Relaxed point defects in MgNa2Nb4O8 (P2/m)

Each is one defect in a periodic cell, named by the atoms that it adds and removes. Nearby atoms may have rearranged, and its site needn't be the most stable one. Unless it was free, the lattice is the bulk crystal's, which may come from another functional.

One interstitial Nb atom (Mg6Na12Nb25O48, charge -1), loosely relaxed in r2SCAN:
91
Lattice="-10.1348 0 0.0108 -5.0674 8.8322 0.0054 0.1281 0 -11.0545" pbc="T T T"
Mg -5.186 0.038 -11.016
Mg -4.953 2.946 -11.005
Mg -10.019 2.955 -10.998
Mg -10.205 5.85 -11.003
Mg -4.727 5.874 -11.012
Nb -7.368 7.389 -10.732
O -5.358 7.528 -10.089
O -3.567 0.011 -9.811
O -10.772 1.468 -9.768
O -5.749 4.39 -9.769
O -5.798 1.482 -9.736
O -3.377 2.933 -9.665
O -10.852 4.393 -9.746
O -8.516 5.851 -9.731
O -10.886 7.34 -9.737
O -8.323 0.039 -9.607
O -8.446 2.929 -9.638
O -3.305 5.855 -9.645
Nb -6.684 8.709 -8.588
Nb -4.139 1.464 -8.351
Nb -6.691 2.928 -8.387
Nb -1.631 2.91 -8.404
Nb -6.797 5.824 -8.378
Nb -11.779 5.87 -8.361
Nb -9.21 1.466 -8.295
Nb -9.24 4.382 -8.322
Nb -4.145 4.405 -8.337
Nb -9.255 7.329 -8.326
Nb -4.131 7.359 -8.348
Nb -11.763 8.83 -8.337
O -5.893 7.322 -7.116
O -8.334 8.806 -7.086
O -5.833 1.463 -7.026
O -10.879 1.575 -7.003
O -3.294 2.916 -7.037
O -8.358 2.952 -7.001
O -10.941 4.405 -7.031
O -5.825 4.365 -7.03
O -8.444 5.865 -6.986
O -3.31 5.868 -7.013
O -10.942 7.35 -7.003
O -13.439 8.827 -6.976
Na 0.014 0.01 -5.559
Na -7.542 1.483 -5.494
Na -2.447 1.451 -5.538
Na -4.992 2.929 -5.495
Na -10.063 2.972 -5.474
Na -7.529 4.431 -5.5
Na -2.481 4.393 -5.51
Na -10.087 5.886 -5.482
Na -5.026 5.881 -5.532
Na -12.62 7.347 -5.501
Na -7.543 7.359 -5.521
Na -10.041 8.823 -5.502
O -1.655 2.948 -3.967
O -6.718 2.98 -3.964
O -11.765 5.885 -3.979
O -14.302 7.348 -3.99
O -11.766 8.821 -4.003
O -9.246 1.487 -3.945
O -4.154 1.477 -3.94
O -9.21 4.436 -3.922
O -4.158 4.417 -3.945
O -6.717 5.898 -3.944
O -9.203 7.354 -3.923
O -6.742 8.83 -3.94
Nb -8.391 0.004 -2.666
Nb -5.9 1.49 -2.669
Nb -10.933 4.413 -2.655
Nb -10.927 7.373 -2.664
Nb -5.831 7.366 -2.664
Nb -3.347 0.01 -2.562
Nb -0.847 1.481 -2.64
Nb -3.326 2.95 -2.586
Nb -8.389 2.967 -2.584
Nb -5.857 4.429 -2.633
Nb -13.434 5.893 -2.626
Nb -8.375 5.89 -2.563
O -11.73 5.899 -1.356
O -11.766 8.83 -1.362
O -9.305 1.53 -1.257
O -11.713 2.956 -1.314
O -6.641 2.965 -1.325
O -14.289 7.363 -1.306
O -4.305 1.474 -1.217
O -9.338 4.437 -1.211
O -4.224 4.422 -1.243
O -6.579 5.934 -1.231
O -6.628 8.744 -1.22
O -9.338 7.354 -1.119
Mg -9.762 0.107 -0.008

One interstitial Nb atom (Mg6Na12Nb25O48, charge -3, atomic moments summing to 1.8 μB), loosely relaxed in r2SCAN:
91
Lattice="-10.1348 0 0.0108 -5.0674 8.8322 0.0054 0.1281 0 -11.0545" pbc="T T T"
Mg -5.143 0.016 -11.024
Mg -10.019 2.931 -11.041
Mg -4.941 2.934 -11.045
Mg -10.322 5.813 -10.979
O -5.431 7.261 -10.198
O -10.834 1.454 -9.796
O -5.808 1.484 -9.786
O -5.714 4.427 -9.818
O -8.573 5.928 -9.772
O -8.392 0.026 -9.661
O -8.474 2.941 -9.691
O -3.395 2.947 -9.678
O -10.883 4.378 -9.747
O -10.947 7.363 -9.689
O -8.523 8.809 -9.736
O -3.285 5.852 -9.649
Nb -6.701 6.055 -8.57
Nb -6.73 0.016 -8.374
Nb -9.243 1.471 -8.354
Nb -4.191 1.498 -8.356
Nb -1.659 2.933 -8.418
Nb -6.733 2.985 -8.429
Nb -9.215 4.413 -8.359
Nb -4.204 7.351 -8.39
Nb -6.775 8.787 -8.393
Nb -4.159 4.421 -8.341
Nb -11.786 5.883 -8.339
Nb -9.285 7.375 -8.316
O -5.887 1.493 -7.053
O -0.8 1.485 -7.07
O -5.858 4.383 -7.063
O -8.367 5.886 -7.058
O -5.908 7.366 -7.051
O -8.404 0.005 -7.03
O -3.354 0.024 -7.01
O -8.382 2.947 -7.044
O -3.309 2.938 -7.03
O -10.923 4.403 -7.039
O -3.335 5.892 -7.008
O -10.951 7.366 -6.994
Na 0.059 0.003 -5.561
Na -4.994 0.002 -5.487
Na -7.538 1.496 -5.527
Na -2.472 1.464 -5.527
Na -10.078 2.923 -5.538
Na -5.012 2.946 -5.529
Na -7.543 4.44 -5.517
Na -2.466 4.41 -5.53
Na -10.016 5.873 -5.47
Na -5.055 5.878 -5.55
Na -7.548 7.345 -5.5
Na -12.612 7.37 -5.522
O -6.674 0.013 -4.017
O -1.569 0.024 -4.033
O -9.184 1.488 -3.997
O -4.155 1.499 -3.987
O -11.767 2.93 -4.013
O -6.695 2.958 -3.997
O -9.242 4.318 -4.017
O -4.149 4.405 -4.005
O -11.742 5.896 -4.04
O -14.259 7.367 -4.031
O -6.728 5.898 -3.946
O -9.16 7.375 -3.889
Nb -8.342 0.02 -2.674
Nb -10.872 1.495 -2.693
Nb -5.835 1.471 -2.687
Nb -10.904 4.418 -2.709
Nb -5.85 4.412 -2.685
Nb -13.417 5.883 -2.696
Nb -10.919 7.353 -2.654
Nb -5.793 7.376 -2.714
Nb -3.195 0.013 -2.623
Nb -3.283 2.937 -2.638
Nb -8.355 2.98 -2.62
Nb -8.362 6.023 -2.385
O -6.687 0.032 -1.376
O -11.673 2.949 -1.369
O -6.607 2.946 -1.361
O -11.792 5.848 -1.391
O -14.253 7.371 -1.357
O -1.451 0.019 -1.32
O -9.267 1.493 -1.267
O -4.176 4.379 -1.307
O -6.425 5.877 -1.266
O -4.235 1.48 -1.247
O -9.354 4.422 -1.218
O -9.66 7.251 -0.92
Mg -4.734 5.805 -0.056
Nb -7.592 7.322 -0.073
Mg -9.905 0.024 -0.016

One interstitial Nb atom (Mg6Na12Nb25O48, charge +2, atomic moments summing to 2.7 μB), loosely relaxed in r2SCAN:
91
Lattice="-10.1348 0 0.0108 -5.0674 8.8322 0.0054 0.1281 0 -11.0545" pbc="T T T"
Mg -5.164 0.046 -11.047
Mg -10.229 5.845 -11.041
O -3.413 0.005 -9.754
O -10.793 1.461 -9.783
O -5.774 1.487 -9.77
O -10.843 4.401 -9.765
O -5.725 4.428 -9.789
O -8.482 5.885 -9.751
O -10.855 7.361 -9.756
O -5.643 7.361 -9.848
O -8.437 2.942 -9.681
O -3.369 2.948 -9.686
O -3.321 5.89 -9.654
O -8.388 0.001 -9.649
Nb -6.686 0.008 -8.398
Nb -1.601 0.015 -8.447
Nb -9.196 1.482 -8.351
Nb -4.138 1.484 -8.377
Nb -1.619 2.939 -8.445
Nb -6.686 2.953 -8.44
Nb -9.207 4.409 -8.372
Nb -4.128 4.41 -8.356
Nb -11.753 5.885 -8.393
Nb -6.67 5.877 -8.442
Nb -9.223 7.362 -8.357
Nb -14.244 7.363 -8.333
O -5.84 1.485 -7.091
O -0.782 1.477 -7.101
O -3.282 2.929 -7.07
O -8.349 2.96 -7.066
O -10.909 4.406 -7.085
O -5.849 4.414 -7.095
O -8.342 5.89 -7.085
O -10.906 7.362 -7.065
O -5.856 7.361 -7.108
O -8.342 8.83 -7.084
O -8.353 0.005 -7.039
O -13.421 5.883 -7.034
Na -4.987 0.006 -5.521
Na 0.052 0.005 -5.53
Na -7.536 1.489 -5.522
Na -2.469 1.462 -5.524
Na -10.07 2.945 -5.519
Na -5.003 2.944 -5.524
Na -7.537 4.427 -5.52
Na -2.47 4.4 -5.527
Na -10.056 5.884 -5.516
Na -5.016 5.883 -5.524
Na -12.604 7.361 -5.516
Na -7.536 7.361 -5.518
O -6.719 0.006 -4.005
O -9.23 1.484 -3.954
O -4.155 1.475 -3.951
O -1.656 2.93 -3.983
O -6.722 2.96 -3.979
O -4.164 4.403 -3.958
O -11.787 5.883 -3.999
O -6.73 5.892 -3.955
O -14.302 7.359 -3.968
O -6.73 8.831 -3.954
O -9.223 4.412 -3.945
O -9.214 7.359 -3.929
Nb -10.931 1.482 -2.666
Nb -5.876 1.478 -2.692
Nb -10.945 4.407 -2.686
Nb -5.866 4.404 -2.672
Nb -10.966 7.358 -2.699
Nb -5.847 7.359 -2.683
Nb -8.387 0.004 -2.645
Nb -3.333 0.01 -2.599
Nb -3.318 2.935 -2.608
Nb -8.385 2.951 -2.603
Nb -13.454 5.881 -2.639
Nb -8.4 5.875 -2.594
O -6.688 0.001 -1.395
O -11.702 2.947 -1.356
O -6.635 2.94 -1.362
O -11.755 5.887 -1.389
O -1.512 0.013 -1.295
O -9.295 1.488 -1.273
O -4.28 1.46 -1.257
O -9.347 4.429 -1.252
O -4.229 4.4 -1.279
O -6.581 5.876 -1.29
O -4.217 7.36 -1.284
O -9.452 7.361 -1.183
Mg -9.91 0.05 0.003
Mg -10.133 2.948 0.008
Mg -5.065 2.943 0.003
Mg -4.844 5.84 -0.002
Nb -7.602 7.361 -0.007

One interstitial Nb atom (Mg6Na12Nb25O48, charge +4, atomic moments summing to 0.9 μB), relaxed in r2SCAN:
91
Lattice="-10.1348 0 0.0108 -5.0674 8.8322 0.0054 0.1281 0 -11.0545" pbc="T T T"
Mg -9.736 0.041 -11.035
Mg -5.196 0.04 -11.047
Mg -9.997 2.928 -11.037
Mg -4.93 2.93 -11.042
Mg -10.256 5.816 -11.039
Mg -4.659 5.819 -11.038
Nb -7.462 7.346 -11.039
O -5.669 7.356 -9.86
O -10.768 1.443 -9.77
O -5.751 1.469 -9.763
O -10.823 4.387 -9.755
O -5.701 4.419 -9.778
O -8.421 5.886 -9.817
O -10.829 7.346 -9.757
O -8.401 8.792 -9.823
O -8.411 2.924 -9.674
O -3.344 2.934 -9.681
O -3.292 5.882 -9.638
O -13.429 8.813 -9.628
Nb -1.575 0.002 -8.437
Nb -4.107 1.463 -8.391
Nb -6.66 2.934 -8.438
Nb -1.594 2.927 -8.442
Nb -9.176 4.397 -8.383
Nb -4.102 4.392 -8.352
Nb -11.727 5.872 -8.39
Nb -6.643 5.859 -8.435
Nb -9.185 7.343 -8.374
Nb -11.728 8.822 -8.391
Nb -9.169 1.473 -8.346
Nb -14.227 7.346 -8.331
O -5.809 1.464 -7.1
O -0.759 1.46 -7.103
O -8.325 2.949 -7.072
O -3.261 2.907 -7.078
O -10.88 4.394 -7.094
O -5.828 4.398 -7.099
O -8.316 5.877 -7.093
O -10.875 7.346 -7.077
O -5.831 7.346 -7.103
O -8.317 8.811 -7.094
O -13.401 5.872 -7.037
O -13.4 8.82 -7.037
Na -2.461 1.448 -5.516
Na -7.522 1.475 -5.511
Na -10.059 2.928 -5.507
Na -4.992 2.927 -5.512
Na -7.523 4.409 -5.511
Na -2.463 4.384 -5.517
Na -10.049 5.869 -5.516
Na -5.002 5.866 -5.506
Na -12.593 7.345 -5.505
Na -7.525 7.344 -5.51
Na -10.047 8.822 -5.516
Na -5 8.82 -5.506
O -1.66 2.909 -3.958
O -6.725 2.952 -3.951
O -11.788 5.871 -3.976
O -11.787 8.819 -3.976
O -9.24 1.464 -3.924
O -4.157 1.46 -3.931
O -9.226 4.399 -3.926
O -4.176 4.394 -3.929
O -6.735 5.879 -3.93
O -9.222 7.344 -3.922
O -4.178 7.344 -3.947
O -6.736 8.814 -3.932
Nb -5.883 1.466 -2.678
Nb -10.951 4.386 -2.673
Nb -10.96 7.346 -2.683
Nb -5.868 7.347 -2.65
Nb -0.81 1.462 -2.647
Nb -8.392 2.932 -2.587
Nb -3.326 2.924 -2.592
Nb -5.878 4.396 -2.639
Nb -13.46 5.869 -2.623
Nb -8.411 5.857 -2.593
Nb -13.461 8.819 -2.623
Nb -8.41 8.831 -2.59
O -11.759 5.879 -1.386
O -11.761 8.809 -1.386
O -4.285 1.44 -1.253
O -9.298 1.472 -1.264
O -11.71 2.935 -1.345
O -6.641 2.924 -1.349
O -4.235 4.389 -1.267
O -4.224 7.344 -1.267
O -9.353 4.416 -1.25
O -6.654 5.899 -1.203
O -9.384 7.336 -1.164
O -6.633 8.805 -1.209

One interstitial Nb atom (Mg6Na12Nb25O48, charge -2, atomic moments summing to 2.7 μB), loosely relaxed in r2SCAN:
91
Lattice="-10.1348 0 0.0108 -5.0674 8.8322 0.0054 0.1281 0 -11.0545" pbc="T T T"
Mg -5.149 0.014 -11.042
Mg -10.349 5.783 -10.985
O -5.567 7.325 -10.062
O -10.816 1.438 -9.804
O -5.793 1.48 -9.78
O -5.722 4.433 -9.807
O -8.528 5.915 -9.776
O -8.521 8.801 -9.768
O -8.391 0.001 -9.661
O -8.459 2.934 -9.691
O -3.381 2.944 -9.685
O -10.874 4.364 -9.743
O -3.3 5.872 -9.653
O -10.939 7.352 -9.688
Nb -6.706 5.958 -8.495
Nb -6.733 8.772 -8.455
Nb -6.718 0.005 -8.377
Nb -9.22 1.463 -8.354
Nb -4.163 1.483 -8.372
Nb -1.641 2.916 -8.426
Nb -6.711 2.969 -8.433
Nb -9.204 4.408 -8.365
Nb -4.175 7.35 -8.365
Nb -4.141 4.416 -8.346
Nb -11.778 5.878 -8.344
Nb -9.269 7.364 -8.335
O -5.865 1.485 -7.066
O -0.797 1.454 -7.09
O -10.914 4.394 -7.051
O -5.86 4.414 -7.081
O -8.361 5.885 -7.055
O -5.902 7.356 -7.068
O -3.311 0.005 -7.047
O -8.365 2.943 -7.046
O -3.298 2.928 -7.044
O -3.32 5.888 -7.008
O -10.93 7.361 -7.005
O -13.451 8.824 -7.018
Na -10.065 0.002 -5.546
Na -4.979 0.005 -5.491
Na -7.526 1.492 -5.518
Na -2.469 1.461 -5.529
Na -10.074 2.918 -5.537
Na -5.011 2.958 -5.531
Na -12.597 4.406 -5.515
Na -7.549 4.439 -5.497
Na -10.021 5.877 -5.463
Na -5.042 5.891 -5.53
Na -12.592 7.368 -5.509
Na -7.541 7.356 -5.496
O -6.677 0.019 -4.009
O -1.559 0.028 -4.039
O -9.185 1.493 -3.99
O -4.164 1.518 -3.989
O -11.771 2.938 -4.01
O -6.698 2.965 -3.989
O -9.244 4.328 -4.003
O -4.155 4.416 -3.999
O -11.754 5.894 -4.029
O -14.257 7.373 -4.019
O -6.73 5.902 -3.942
O -9.17 7.386 -3.892
Nb -8.348 0.024 -2.663
Nb -10.877 1.505 -2.696
Nb -5.84 1.479 -2.684
Nb -10.913 4.422 -2.708
Nb -5.853 4.419 -2.68
Nb -13.43 5.89 -2.681
Nb -10.931 7.356 -2.655
Nb -5.798 7.385 -2.718
Nb -3.196 0.037 -2.64
Nb -3.295 2.95 -2.634
Nb -8.36 2.983 -2.617
Nb -8.372 6.026 -2.403
O -6.692 0.038 -1.375
O -11.679 2.954 -1.37
O -6.613 2.954 -1.358
O -11.806 5.846 -1.394
O -1.46 0.023 -1.322
O -9.271 1.496 -1.268
O -4.238 1.494 -1.253
O -4.194 4.405 -1.293
O -6.435 5.901 -1.263
O -14.284 7.379 -1.319
O -9.358 4.418 -1.227
O -9.701 7.209 -0.91
Nb -7.673 7.335 -0.176
Mg -9.92 0.026 -0.016
Mg -10.133 2.923 0.001
Mg -5.058 2.947 -0.001
Mg -4.796 5.858 -0.028

One interstitial Nb atom (Mg6Na12Nb25O48, charge -4, atomic moments summing to 0.9 μB), loosely relaxed in r2SCAN:
91
Lattice="-10.1348 0 0.0108 -5.0674 8.8322 0.0054 0.1281 0 -11.0545" pbc="T T T"
Mg -5.143 0.019 -11.018
Mg -10.013 2.935 -11.039
Mg -4.938 2.935 -11.041
Mg -10.331 5.805 -10.971
O -5.429 7.262 -10.233
O -10.835 1.456 -9.801
O -5.806 1.487 -9.788
O -10.883 4.37 -9.75
O -5.709 4.435 -9.827
O -8.601 5.925 -9.774
O -8.399 0.029 -9.662
O -8.471 2.941 -9.689
O -3.398 2.945 -9.673
O -10.955 7.365 -9.681
O -8.53 8.817 -9.725
O -3.292 5.852 -9.646
Nb -6.681 6.11 -8.626
Nb -6.734 0.013 -8.37
Nb -9.246 1.474 -8.351
Nb -1.657 2.939 -8.416
Nb -6.73 2.988 -8.416
Nb -9.203 4.414 -8.355
Nb -4.24 7.35 -8.388
Nb -6.778 8.793 -8.375
Nb -4.196 1.499 -8.347
Nb -4.171 4.423 -8.328
Nb -11.789 5.886 -8.334
Nb -9.288 7.373 -8.309
O -0.799 1.494 -7.06
O -8.364 5.889 -7.059
O -8.409 0.002 -7.025
O -3.364 0.023 -6.996
O -5.892 1.48 -7.04
O -8.384 2.942 -7.036
O -3.306 2.935 -7.023
O -5.839 4.327 -7.02
O -10.922 4.405 -7.033
O -3.339 5.903 -6.999
O -10.953 7.364 -6.986
O -5.911 7.372 -7.027
Na -10.07 0.001 -5.552
Na -5.061 5.869 -5.557
Na -7.538 1.497 -5.526
Na -2.469 1.462 -5.529
Na -10.079 2.92 -5.542
Na -5 2.928 -5.517
Na -12.6 4.414 -5.522
Na -7.539 4.439 -5.524
Na -10.012 5.866 -5.478
Na -7.545 7.338 -5.507
Na -12.611 7.372 -5.522
Na -10.068 8.829 -5.484
O -1.559 0.028 -4.052
O -6.67 0.013 -4.015
O -9.181 1.485 -4.002
O -4.152 1.5 -3.996
O -11.766 2.934 -4.021
O -6.689 2.953 -4
O -9.244 4.301 -4.039
O -4.141 4.407 -4.008
O -11.737 5.899 -4.045
O -6.72 5.891 -3.958
O -14.254 7.366 -4.034
O -9.169 7.371 -3.931
Nb -8.343 0.022 -2.673
Nb -10.873 1.498 -2.698
Nb -5.826 1.47 -2.689
Nb -10.894 4.419 -2.715
Nb -5.846 4.411 -2.689
Nb -13.412 5.887 -2.698
Nb -5.792 7.374 -2.725
Nb -8.268 8.826 -2.658
Nb -3.275 2.936 -2.64
Nb -8.348 2.985 -2.626
Nb -10.896 7.349 -2.648
Nb -8.377 6.059 -2.384
O -6.682 0.035 -1.376
O -6.6 2.945 -1.363
O -11.667 2.953 -1.368
O -11.789 5.847 -1.393
O -14.25 7.373 -1.362
O -1.467 0.013 -1.332
O -9.269 1.497 -1.264
O -4.17 4.379 -1.306
O -6.439 5.883 -1.273
O -4.23 1.475 -1.248
O -9.354 4.429 -1.213
O -9.667 7.249 -0.875
Mg -4.735 5.8 -0.061
Mg -9.918 0.032 -0.018
Nb -7.599 7.316 -0.031

One interstitial O atom (Mg6Na12Nb24O49, charge -2), loosely relaxed in r2SCAN:
91
Lattice="-10.1348 0 0.0108 -5.0674 8.8322 0.0054 0.1281 0 -11.0545" pbc="T T T"
Mg 0.116 0.002 -11.047
Mg -4.943 2.937 -11.038
Mg -10.012 2.953 -11.033
Mg -9.989 5.913 -10.968
Mg -4.95 5.888 -11.042
Mg -9.987 8.808 -10.967
O -5.765 4.405 -9.851
O -8.468 0.005 -9.755
O -10.833 1.484 -9.848
O -5.765 1.479 -9.827
O -10.836 4.409 -9.824
O -3.398 5.884 -9.759
O -10.811 7.363 -9.771
O -5.77 7.36 -9.839
O -8.445 2.941 -9.742
O -3.377 2.951 -9.749
O -8.463 5.913 -9.653
O -8.466 8.807 -9.65
Nb -6.747 0.007 -8.488
Nb -1.625 0.027 -8.48
Nb -6.7 2.933 -8.479
Nb -1.633 2.956 -8.486
Nb -11.812 5.89 -8.482
Nb -6.693 5.865 -8.476
Nb -9.221 1.476 -8.413
Nb -4.134 1.499 -8.392
Nb -9.204 4.395 -8.39
Nb -4.154 4.416 -8.418
Nb -4.167 7.361 -8.418
Nb -9.236 7.361 -8.115
O -11.313 7.364 -7.2
O -8.413 0.017 -7.087
O -3.1 0.301 -7.123
O -10.899 1.505 -7.111
O -5.871 1.488 -7.106
O -8.36 2.906 -7.082
O -3.29 2.984 -7.085
O -10.941 4.402 -7.103
O -5.832 4.386 -7.116
O -8.174 5.594 -7.123
O -3.343 5.87 -7.094
O -5.851 7.361 -7.11
O -9.285 7.364 -6.268
Na 0.049 0.014 -5.57
Na -7.547 1.451 -5.556
Na -10.052 2.938 -5.555
Na -4.984 2.952 -5.559
Na -12.611 4.441 -5.551
Na -5.02 5.877 -5.566
Na -5.068 0.155 -5.457
Na -2.439 1.531 -5.508
Na -7.505 4.365 -5.507
Na -10.125 5.735 -5.45
Na -12.639 7.359 -5.509
Na -7.424 7.372 -5.488
O -1.641 0.013 -3.961
O -9.204 1.473 -3.95
O -6.697 2.925 -3.974
O -11.765 2.967 -3.968
O -4.135 4.417 -3.956
O -6.709 5.882 -3.958
O -4.128 1.481 -3.919
O -9.196 4.407 -3.914
O -11.781 5.895 -3.944
O -14.284 7.361 -3.939
O -11.781 8.829 -3.944
O -9.191 7.359 -3.783
Nb -10.919 1.479 -2.664
Nb -5.851 1.464 -2.65
Nb -5.85 4.409 -2.671
Nb -5.856 7.359 -2.665
Nb -3.3 0 -2.555
Nb -8.365 2.938 -2.586
Nb -3.297 2.949 -2.591
Nb -10.918 4.422 -2.644
Nb -13.44 5.89 -2.582
Nb -8.366 5.886 -2.55
Nb -10.918 7.36 -2.623
Nb -13.439 8.831 -2.581
O -1.543 0.009 -1.35
O -6.618 2.942 -1.352
O -6.627 0.002 -1.33
O -9.307 1.475 -1.259
O -11.687 2.948 -1.345
O -4.239 4.417 -1.264
O -11.695 5.887 -1.325
O -6.61 5.881 -1.345
O -4.245 7.362 -1.265
O -4.234 1.479 -1.242
O -9.301 4.411 -1.237
O -9.305 7.362 -1.204

One interstitial O atom (Mg6Na12Nb24O49, charge -1, atomic moments summing to 0.8 μB), loosely relaxed in r2SCAN:
91
Lattice="-10.1348 0 0.0108 -5.0674 8.8322 0.0054 0.1281 0 -11.0545" pbc="T T T"
Mg -9.985 5.912 -10.99
Mg -9.986 8.81 -10.989
O -10.833 1.485 -9.836
O -5.761 1.468 -9.818
O -10.828 4.422 -9.812
O -5.765 4.405 -9.838
O -3.403 5.883 -9.755
O -10.819 7.361 -9.754
O -5.779 7.361 -9.83
O -8.472 0.008 -9.745
O -8.446 2.937 -9.736
O -3.379 2.954 -9.741
O -8.468 5.903 -9.632
O -8.467 8.818 -9.631
Nb -6.758 0.004 -8.502
Nb -1.624 0.036 -8.489
Nb -6.699 2.929 -8.481
Nb -1.63 2.962 -8.487
Nb -11.828 5.889 -8.498
Nb -6.69 5.855 -8.484
Nb -9.224 1.478 -8.412
Nb -4.129 1.508 -8.399
Nb -9.196 4.38 -8.394
Nb -4.153 4.417 -8.417
Nb -4.174 7.36 -8.419
Nb -9.236 7.363 -8.092
O -11.291 7.361 -7.234
O -8.405 0.015 -7.104
O -3.114 0.283 -7.147
O -10.905 1.498 -7.122
O -5.871 1.48 -7.118
O -8.359 2.908 -7.089
O -3.291 2.981 -7.095
O -10.939 4.412 -7.115
O -5.835 4.393 -7.13
O -8.184 5.608 -7.144
O -3.335 5.874 -7.107
O -5.86 7.362 -7.12
O -9.289 7.363 -6.26
Na 0.056 0.011 -5.559
Na -4.988 2.957 -5.551
Na -5.011 5.881 -5.554
Na -7.548 1.454 -5.547
Na -2.446 1.516 -5.505
Na -10.057 2.933 -5.546
Na -12.613 4.437 -5.542
Na -7.511 4.378 -5.502
Na -12.622 7.361 -5.509
Na -7.423 7.366 -5.467
Na -5.066 0.161 -5.438
Na -10.127 5.73 -5.432
O -1.64 0.012 -3.962
O -9.204 1.473 -3.951
O -6.697 2.928 -3.976
O -11.766 2.965 -3.971
O -4.134 4.417 -3.957
O -6.706 5.881 -3.958
O -4.128 1.483 -3.919
O -9.194 4.405 -3.914
O -11.781 5.895 -3.944
O -14.28 7.362 -3.941
O -11.782 8.83 -3.945
O -9.19 7.36 -3.787
Nb -10.918 1.478 -2.664
Nb -5.849 4.409 -2.67
Nb -5.854 7.36 -2.664
Nb -3.298 0.001 -2.555
Nb -5.851 1.465 -2.649
Nb -8.363 2.937 -2.585
Nb -3.296 2.949 -2.591
Nb -10.918 4.422 -2.644
Nb -13.439 5.89 -2.581
Nb -8.364 5.885 -2.55
Nb -10.919 7.36 -2.622
Nb -13.439 8.831 -2.581
O -6.628 0.002 -1.326
O -1.544 0.009 -1.347
O -9.307 1.475 -1.253
O -11.687 2.948 -1.341
O -6.619 2.943 -1.348
O -4.238 4.417 -1.259
O -11.695 5.888 -1.321
O -6.611 5.881 -1.342
O -4.243 7.363 -1.258
O -4.233 1.478 -1.236
O -9.299 4.412 -1.231
O -9.304 7.361 -1.197
Mg -0.011 0.003 -0.008
Mg -5.07 2.938 0.001
Mg -10.138 2.953 0.005
Mg -5.078 5.888 -0.004

Na in place of one Nb atom (Mg6Na13Nb23O48, charge +2), loosely relaxed in r2SCAN:
90
Lattice="-10.1348 0 0.0108 -5.0674 8.8322 0.0054 0.1281 0 -11.0545" pbc="T T T"
Mg -5.008 -0.001 -11.034
O -0.754 1.474 -9.778
O -5.671 1.601 -9.795
O -10.802 4.377 -9.775
O -5.729 4.453 -9.78
O -10.74 7.233 -9.787
O -5.814 7.354 -9.773
O -8.623 0.004 -9.656
O -8.409 2.856 -9.653
O -3.348 3.001 -9.682
O -8.412 5.828 -9.673
O -3.343 5.974 -9.666
O -8.589 8.831 -9.62
Na -11.779 8.831 -8.567
Nb -6.616 2.996 -8.457
Nb -1.628 2.951 -8.455
Nb -11.691 5.838 -8.452
Nb -6.688 5.879 -8.45
Nb -4.142 1.593 -8.382
Nb -9.179 4.348 -8.37
Nb -4.109 4.486 -8.377
Nb -9.214 7.234 -8.374
Nb -4.228 7.412 -8.355
Nb -6.77 8.83 -8.446
Nb -9.305 1.411 -8.343
O -8.502 0.006 -7.067
O -3.39 -0.001 -7.111
O -0.85 1.467 -7.11
O -5.788 1.585 -7.138
O -8.313 2.879 -7.094
O -3.28 2.989 -7.086
O -10.906 4.387 -7.108
O -5.834 4.44 -7.116
O -8.345 5.839 -7.083
O -13.384 5.948 -7.085
O -10.853 7.253 -7.133
O -5.915 7.36 -7.104
Na -5.047 0.001 -5.567
Na -7.51 1.439 -5.557
Na -12.578 7.395 -5.555
Na -2.503 1.467 -5.518
Na -10.052 2.923 -5.507
Na -4.989 2.966 -5.5
Na -12.591 4.44 -5.509
Na -7.523 4.391 -5.514
Na -10.058 5.866 -5.496
Na -4.983 5.909 -5.513
Na -7.569 7.364 -5.514
Na -5.031 8.831 -5.489
O -6.712 0 -3.968
O -1.657 0.001 -3.981
O -6.708 2.94 -3.974
O -1.644 2.942 -3.987
O -11.775 5.892 -3.97
O -6.711 5.887 -3.983
O -9.207 1.469 -3.938
O -4.15 1.47 -3.944
O -9.203 4.409 -3.942
O -4.137 4.42 -3.947
O -14.273 7.364 -3.935
O -9.215 7.361 -3.939
Nb -10.929 1.474 -2.675
Nb -5.859 1.473 -2.675
Nb -10.922 4.413 -2.676
Nb -5.857 4.42 -2.68
Nb -10.928 7.362 -2.671
Nb -5.861 7.361 -2.684
Nb -8.371 0.001 -2.598
Nb -3.313 0 -2.602
Nb -8.366 2.942 -2.601
Nb -3.3 2.943 -2.606
Nb -13.432 5.894 -2.597
Nb -8.366 5.891 -2.601
O -11.688 2.945 -1.361
O -6.623 2.95 -1.37
O -11.689 5.881 -1.367
O -6.619 5.891 -1.367
O -11.703 8.831 -1.359
O -6.636 8.829 -1.369
O -9.315 1.468 -1.264
O -4.242 1.469 -1.269
O -9.305 4.407 -1.259
O -4.236 4.426 -1.265
O -9.31 7.362 -1.264
O -4.248 7.364 -1.271
Mg -0.046 0.001 -0.02
Mg -10.105 2.921 -0.003
Mg -5.042 2.961 -0.03
Mg -10.11 5.87 -0.023
Mg -5.036 5.91 -0.012
